Relaxed structures: Zr3Ti3Ge2P

In Zr3Ti3Ge2P, a fraction x of the Ti atoms was replaced by Hf. Every composition used one cell of 9 atoms with 3 of these sites, and the atoms and the lattice relaxed.

Zr3Ti3Ge2P (P-62m), relaxed in PBEsol (Quantum ESPRESSO):
{"group": "P-62m", "cell": {"a": 6.935, "c": 3.683}, "sites": [["Ge", "2d", "1/3", "2/3", 0.5], ["P", "1a", 0, 0, 0], ["Ti", "3g", 0, 0.2412, 0.5], ["Zr", "3f", 0, 0.6002, 0]]}

Zr3Ti3Ge2P (P-62m), relaxed in mBEEF (VASP):
{"group": "P-62m", "cell": {"a": 6.953, "c": 3.716}, "sites": [["Ge", "2d", "1/3", "2/3", 0.5], ["P", "1a", 0, 0, 0], ["Ti", "3g", 0, 0.2408, 0.5], ["Zr", "3f", 0, 0.5993, 0]]}

Zr3HfTi2Ge2P (Amm2), relaxed in PBEsol (Quantum ESPRESSO):
{"group": "Amm2", "cell": {"a": 3.698, "b": 12.133, "c": 7.065}, "sites": [["Ge", "4e", 0.5, 0.1691, 0.4958], ["Hf", "2b", 0.5, 0, 0.7548], ["P", "2a", 0, 0, 0.0112], ["Ti", "4e", 0.5, 0.122, 0.1232], ["Zr", "2a", 0, 0, 0.3969], ["Zr", "4d", 0, 0.2017, 0.7996]]}

Zr3HfTi2Ge2P (Amm2), relaxed in mBEEF (VASP):
{"group": "Amm2", "cell": {"a": 3.722, "b": 12.171, "c": 7.068}, "sites": [["Ge", "4e", 0.5, 0.1693, 0.4981], ["Hf", "2b", 0.5, 0, 0.7543], ["P", "2a", 0, 0, 0.0077], ["Ti", "4e", 0.5, 0.1218, 0.123], ["Zr", "2a", 0, 0, 0.397], ["Zr", "4d", 0, 0.202, 0.7994]]}

Zr3Hf2TiGe2P (Amm2), relaxed in PBEsol (Quantum ESPRESSO):
{"group": "Amm2", "cell": {"a": 3.711, "b": 12.399, "c": 7.109}, "sites": [["Ge", "4e", 0.5, 0.1645, 0.4953], ["Hf", "4e", 0.5, 0.1241, 0.8763], ["P", "2a", 0, 0, 0.0138], ["Ti", "2b", 0.5, 0, 0.2478], ["Zr", "2a", 0, 0, 0.5939], ["Zr", "4d", 0, 0.199, 0.2007]]}

Zr3Hf2TiGe2P (Amm2), relaxed in mBEEF (VASP):
{"group": "Amm2", "cell": {"a": 3.746, "b": 12.385, "c": 7.101}, "sites": [["Ge", "4e", 0.5, 0.1642, 0.4951], ["Hf", "4e", 0.5, 0.1238, 0.8773], ["P", "2a", 0, 0, 0.0113], ["Ti", "2b", 0.5, 0, 0.2471], ["Zr", "2a", 0, 0, 0.595], ["Zr", "4d", 0, 0.1996, 0.201]]}

Zr3Hf3Ge2P (P-62m), relaxed in PBEsol (Quantum ESPRESSO):
{"group": "P-62m", "cell": {"a": 7.228, "c": 3.725}, "sites": [["Ge", "2d", "1/3", "2/3", 0.5], ["Hf", "3g", 0, 0.2509, 0.5], ["P", "1a", 0, 0, 0], ["Zr", "3f", 0, 0.5992, 0]]}

Zr3Hf3Ge2P (P-62m), relaxed in mBEEF (VASP):
{"group": "P-62m", "cell": {"a": 7.212, "c": 3.757}, "sites": [["Ge", "2d", "1/3", "2/3", 0.5], ["Hf", "3g", 0, 0.2498, 0.5], ["P", "1a", 0, 0, 0], ["Zr", "3f", 0, 0.5987, 0]]}
